Relaxed structures: amorphous In49Sn35Si16 oxide

A learned potential made each cell by melting and quenching, and DFT then relaxed it at 0 K.

A cell of the glass, with its volume free (In18O65Si6Sn13), relaxed in r2SCAN+rVV10:
102
Lattice="11.0987 0 0 0 11.0987 0 0 0 11.0987" pbc="T T T"
In 8.977 7.651 0.047
In 1.52 4.461 0.071
O 10.409 3.628 0.281
O 7.98 2.718 0.721
Si 0.664 7.462 0.769
In 3.168 9.823 0.774
O 1.169 10.587 0.821
O 10.308 1.178 0.859
In 4.237 2.02 0.981
Si 9.519 2.591 1.189
O 2.06 2.65 1.168
O 0.823 5.968 1.36
O 4.826 6.77 1.436
O 2.017 8.158 1.365
O 10.487 8.266 1.54
O 5.408 3.774 1.591
O 5.011 9.73 1.682
O 6.036 1.156 1.826
O 8.003 7.572 1.898
In 10.791 10.546 2.213
O 3.402 0.622 2.429
In 6.112 8.179 2.403
O 9.217 2.736 2.823
In 6.951 2.7 2.906
In 4.886 5.367 2.963
O 9.149 9.885 3.234
Sn 5.186 11.064 3.219
In 2.006 1.919 3.268
In 2.041 7.413 3.317
Sn 9.42 7.782 3.309
O 0.248 0.873 3.579
O 2.937 5.643 3.685
O 9.654 5.888 3.788
O 0.823 3.566 3.938
O 0.285 8.472 3.93
O 3.414 8.862 3.85
O 6.601 9.751 3.946
O 5.794 6.993 4.073
O 6.193 4.277 4.207
O 6.062 1.387 4.443
O 3.499 2.764 4.55
Sn 10.378 2.424 4.606
Sn 8.284 10.568 4.918
O 4.041 11.031 5.083
O 8.652 1.421 5.196
In 2.307 4.389 5.195
O 8.566 7.894 5.232
Si 3.45 9.514 5.324
O 9.337 3.865 5.691
Si 5.945 4.593 5.802
Sn 9.377 5.889 5.763
In 6.448 7.945 5.824
Sn 4.675 1.796 5.871
Sn 0.173 8.82 5.948
O 2.02 9.482 6.045
O 0.518 1.779 6.086
O 0.099 6.783 6.112
O 9.899 10.274 6.112
O 4.404 4.981 6.206
O 4.478 8.689 6.333
O 7.023 5.714 6.356
O 7.037 10.107 6.447
O 6.237 3.162 6.542
In 8.353 2.622 7.113
O 1.748 4.35 7.161
O 3.262 2.099 7.39
O 5.564 0.937 7.548
Sn 1.045 2.489 7.813
O 9.382 5.831 7.823
O 2.244 7.15 7.832
Si 6.792 11.019 7.753
O 7.271 7.917 7.942
O 11.064 8.853 7.941
O 8.19 0.685 8.096
In 3.349 5.356 8.118
Sn 3.546 8.576 8.23
O 3.301 10.49 8.178
O 10.202 2.883 8.267
In 0.253 6.842 8.37
In 9.967 10.528 8.362
In 7.289 5.899 8.545
O 4.794 6.969 8.461
Sn 3.972 1.053 8.946
O 7.827 3.722 8.891
O 0.403 0.633 9.049
O 6.259 10.114 8.998
Si 7.162 8.797 9.311
Sn 9.728 4.359 9.526
O 0.461 5.095 9.459
O 1.844 2.697 9.673
O 8.679 9.281 9.754
O 5.854 5.244 9.891
O 5.06 2.231 10.127
O 3.189 5.403 10.251
O 3.685 8.515 10.283
O 8.601 5.802 10.374
O 0.071 7.64 10.387
O 6.612 7.909 10.539
Sn 4.722 6.766 10.562
O 3.164 0.553 10.732
In 6.56 3.539 10.654
Sn 1.102 1.196 10.872

A cell of the glass, with its volume free (In18O65Si6Sn13), relaxed in r2SCAN+rVV10:
102
Lattice="10.9597 0 0 0 10.9597 0 0 0 10.9597" pbc="T T T"
In 4.013 6.405 0.003
O 6.363 3.085 0.235
O 2.72 8.115 0.229
O 5.485 7.84 0.294
O 0.012 0.383 0.351
O 8.984 2.975 0.4
O 2.191 5.302 0.491
In 9.303 9.891 0.535
In 6.695 1.052 0.782
O 8.404 8.031 0.846
O 7.268 5.494 0.949
O 3.151 2.636 1.215
O 0.285 8.908 1.241
O 5.441 10.39 1.246
O 10.461 5.521 1.252
In 1.04 6.912 1.33
O 2.663 10.896 1.451
O 4.601 5.24 1.725
Sn 10.375 3.523 1.751
O 8.238 0.1 1.908
Sn 6.079 3.979 2.035
In 8.794 6.351 2.109
In 2.771 4.392 2.371
O 5.833 2.032 2.539
In 0.863 10.783 2.457
In 3.831 1.306 2.667
O 10.352 1.703 2.901
O 8.744 4.254 2.91
O 0.892 3.826 3.032
O 2.167 6.471 2.982
In 5.946 9.357 2.977
O 7.341 7.602 3.554
O 10.24 9.981 3.617
Sn 8.886 0.542 3.795
O 9.895 7.162 3.831
O 4.686 7.848 3.765
O 6.332 4.547 3.94
O 2.017 0.999 3.956
O 4.562 10.749 4.02
O 3.613 3.335 4.059
O 1.832 9.262 4.227
O 7.324 10.281 4.328
Sn 2.858 7.472 4.547
O 7.76 1.966 4.673
In 0.596 2.514 4.652
In 5.786 6.364 4.721
Si 8.5 7.347 4.694
Sn 8.129 3.967 4.846
Sn 10.948 8.701 4.977
O 3.7 5.719 5.217
In 6.161 0.6 5.428
Si 3.32 4.114 5.443
O 7.975 6.017 5.421
Sn 2.986 10.734 5.358
O 10.022 3.929 5.539
O 10.361 0.984 5.561
O 1.094 7.121 5.649
O 1.727 3.975 5.826
O 9.013 8.427 5.782
O 3.549 8.799 6.169
O 4.315 0.971 6.299
In 0.233 5.366 6.38
O 7.08 3.946 6.585
O 1.764 0.61 6.666
O 4.165 3.713 6.754
O 5.459 7.012 6.765
O 0.073 9.668 6.812
Si 0.165 0.409 6.902
O 5.89 9.71 6.967
Si 4.822 8.493 7.236
O 6.781 1.359 7.341
O 8.577 10.558 7.446
Si 7.086 2.881 7.775
O 10.122 6.937 7.756
Sn 9.367 8.834 7.838
In 5.119 5.2 7.891
In 4.276 1.832 8.143
O 10.838 1.139 8.28
Sn 6.936 10.587 8.537
O 0.414 4.926 8.588
O 5.785 3.26 8.687
O 8.387 3.05 8.761
O 4.425 8.382 8.778
O 7.602 8.57 8.975
O 2.686 2.466 9.241
O 3.48 5.387 9.175
Si 10.479 6.205 9.19
O 6.488 5.671 9.423
O 5.278 0.307 9.498
O 10.249 9.376 9.572
O 2.432 10.479 9.699
Sn 1.933 4.212 9.797
In 9.827 1.659 9.915
O 9.055 5.83 9.87
O 0.541 7.099 10.058
O 8.043 0.326 10.189
Sn 7.751 4.24 10.302
Sn 1.133 9.131 10.323
Sn 7.186 7.257 10.434
In 4.254 9.609 10.587
O 0.581 3.027 10.844
In 2.022 1.31 10.905

A cell of the glass, with its volume free (In18O63Si6Sn12), relaxed in r2SCAN+rVV10:
99
Lattice="10.9246 0 0 0 10.9246 0 0 0 10.9246" pbc="T T T"
Sn 0.026 4.706 0
O 4.899 2.359 0.133
O 5.422 7.829 0.334
In 8.91 8.471 0.372
Si 4.123 0.967 0.476
O 7.521 2.191 0.53
Si 7.992 0.601 0.593
O 2.529 1.303 0.619
O 7.356 9.933 0.934
O 1.377 3.722 1.095
O 6.441 4.775 1.327
In 3.026 5.049 1.346
O 9.723 5.48 1.332
O 2.982 8.531 1.292
O 10.729 8.582 1.339
Si 4.436 8.048 1.625
In 1.473 9.803 1.688
O 0.283 0.78 1.808
In 5.99 2.763 1.897
O 4.845 0.821 2.026
O 8.325 0.705 2.27
In 7.853 5.645 2.423
O 4.44 6.583 2.379
O 8.33 7.707 2.372
In 1.968 2.129 2.519
O 1.554 6.055 2.482
In 10.51 6.97 2.61
O 3.636 3.455 2.811
O 5.177 8.932 2.875
In 7.58 9.581 3.077
O 2.487 0.014 3.239
Sn 9.887 1.013 3.432
Sn 4.421 10.839 3.777
O 0.378 2.415 3.86
O 6.247 3.018 3.926
O 9.285 5.524 4.018
O 9.593 10.039 3.979
O 6.575 5.828 4.246
Sn 2.009 6.487 4.319
Sn 5.067 7.183 4.339
O 0.42 7.727 4.34
O 6.46 10.898 4.26
O 3.174 8.088 4.542
Sn 4.489 3.652 4.696
O 3.783 5.529 4.715
O 8.933 2.084 4.855
In 10.205 3.795 5.01
O 6.913 8.273 4.988
O 3.861 1.708 5.093
O 1.118 4.987 5.299
Sn 8.047 6.191 5.588
In 10.197 8.964 5.657
O 4.497 10.112 5.719
In 7.222 2.574 5.948
Sn 6.637 9.98 6.116
O 5.534 3.797 6.409
O 8.535 4.357 6.353
O 4.704 7.324 6.396
O 9.502 7.188 6.514
In 3.067 8.799 6.567
O 1.008 9.335 6.659
O 8.572 10.089 6.662
O 6.183 0.859 6.893
Si 1.435 4.571 6.875
Sn 4.153 1.063 7.001
O 0.213 3.511 7.035
O 2.893 3.946 7.047
O 7.126 6.627 7.355
O 1.337 5.951 7.716
Si 5.713 7.353 7.65
O 2.968 10.628 7.809
O 5.929 8.964 7.948
O 8.154 2.091 8.025
In 9.454 3.608 8.273
In 4.494 4.359 8.316
O 4.471 2.23 8.537
In 8.843 0.076 8.555
O 0.008 0.502 8.594
In 8.944 7.118 8.589
O 2.495 8.086 8.637
Sn 1.225 9.804 8.618
O 5 6.542 8.82
Si 1.341 6.949 9.007
O 0.033 7.963 9.043
O 6.48 4.329 9.2
O 9.869 5.322 9.268
O 8.41 9.031 9.336
In 6.415 2.285 9.508
O 7.12 0.367 9.858
O 10.603 2.895 10.065
In 6.082 9.472 10.062
O 1.446 6.06 10.369
O 7.759 6.799 10.422
Sn 6.005 5.815 10.544
O 1.268 10.25 10.54
O 4.431 10.606 10.521
O 4.154 5.001 10.587
Sn 0.37 1.115 10.652
O 9.429 0.315 10.772
